Relaxed surfaces of Ag3Sn (Pmmn)

Miller indices refer to the conventional cell with roughly a = 4.8 Å, b = 6.0 Å, c = 5.2 Å. A slab's termination, or an adsorbate's site, needn't be the most stable one. Unless it was free, the lattice is the bulk crystal's, which may come from another functional.

A (001) slab with H2O added as an adsorbate (Ag24H2OSn8), relaxed in r2SCAN with the first 16 atoms held:
35
Lattice="4.8015 6.0046 0 -4.8015 6.0046 0 0 0 23.0854" pbc="T T F"
Sn 1.2 1.501 6
Sn 1.2 7.506 6
Ag -3.601 4.503 6.21
Ag 1.2 4.503 6.21
Ag -1.2 2.958 6.797
Ag -1.2 6.049 6.797
Ag 3.601 6.049 6.797
Ag -1.2 8.963 6.797
Ag 1.2 2.953 8.611
Ag -3.601 6.054 8.611
Ag 1.2 6.054 8.611
Ag 1.2 8.958 8.611
Sn -1.2 4.503 9.298
Sn 3.601 4.503 9.298
Ag -1.2 1.501 9.421
Ag -1.2 7.506 9.421
Ag 1.199 4.509 11.161
Ag 1.199 10.502 11.161
Sn -3.595 7.506 11.276
Sn 1.205 7.506 11.277
Ag -1.204 3.062 11.948
Ag 3.598 5.945 11.948
Ag -1.197 5.983 12.022
Ag -1.197 9.028 12.022
Ag 1.206 3.063 13.764
Ag -3.596 5.944 13.764
Ag 1.194 5.978 13.806
Ag 1.194 9.033 13.806
Ag -1.182 1.501 14.367
Ag -1.2 7.506 14.474
Sn -1.194 4.453 14.559
Sn 3.608 4.554 14.559
H -2.871 6.744 16.687
H -2.871 8.268 16.687
O -2.285 7.506 16.784

A (001) slab with NH3 added as an adsorbate (Ag24H3NSn8), relaxed in r2SCAN with the first 16 atoms held:
36
Lattice="4.8015 6.0046 0 -4.8015 6.0046 0 0 0 23.0854" pbc="T T F"
Sn 1.2 1.501 6
Sn 1.2 7.506 6
Ag -3.601 4.503 6.21
Ag 1.2 4.503 6.21
Ag -1.2 2.958 6.797
Ag -1.2 6.049 6.797
Ag 3.601 6.049 6.797
Ag -1.2 8.963 6.797
Ag 1.2 2.953 8.611
Ag -3.601 6.054 8.611
Ag 1.2 6.054 8.611
Ag 1.2 8.958 8.611
Sn -1.2 4.503 9.298
Sn 3.601 4.503 9.298
Ag -1.2 1.501 9.421
Ag -1.2 7.506 9.421
Ag 1.199 4.507 11.16
Ag 1.199 10.504 11.16
Sn 1.2 1.501 11.278
Sn 1.203 7.506 11.279
Ag -1.202 3.07 11.929
Ag 3.599 5.936 11.929
Ag -1.2 5.999 12.046
Ag -1.2 9.012 12.046
Ag 1.206 3.051 13.776
Ag -3.596 5.956 13.776
Ag 1.184 5.971 13.796
Ag 1.184 9.041 13.796
Ag -1.199 1.501 14.341
Sn -1.202 4.429 14.539
Sn 3.599 4.578 14.539
Ag -1.212 7.506 14.502
N -1.482 7.506 16.881
H -2 6.684 17.169
H -2 8.327 17.169
H -0.591 7.506 17.363

A (001) slab with NH3 added as an adsorbate (Ag24H3NSn8), relaxed in r2SCAN with the first 16 atoms held:
36
Lattice="4.8015 6.0046 0 -4.8015 6.0046 0 0 0 23.0854" pbc="T T F"
Sn 1.2 1.501 6
Sn 1.2 7.506 6
Ag -3.601 4.503 6.21
Ag 1.2 4.503 6.21
Ag -1.2 2.958 6.797
Ag -1.2 6.049 6.797
Ag 3.601 6.049 6.797
Ag -1.2 8.963 6.797
Ag 1.2 2.953 8.611
Ag -3.601 6.054 8.611
Ag 1.2 6.054 8.611
Ag 1.2 8.958 8.611
Sn -1.2 4.503 9.298
Sn 3.601 4.503 9.298
Ag -1.2 1.501 9.421
Ag -1.2 7.506 9.421
Ag -3.593 4.504 11.181
Ag 1.199 4.504 11.172
Sn -3.597 7.501 11.326
Sn 1.204 7.512 11.326
Ag 3.605 5.967 11.921
Ag -1.196 9.046 11.92
Ag -1.192 3.053 11.982
Ag -1.192 5.954 11.982
Ag 1.227 3.043 13.846
Ag 1.228 5.966 13.846
Ag -3.589 5.97 13.861
Ag 1.212 9.044 13.861
Ag -1.181 1.495 14.376
Ag -1.181 7.514 14.374
Sn -1.176 4.504 14.576
Sn -1.18 10.509 14.565
N 3.4 4.504 17.082
H 2.407 4.483 17.283
H 3.801 5.34 17.488
H -0.963 9.695 17.496
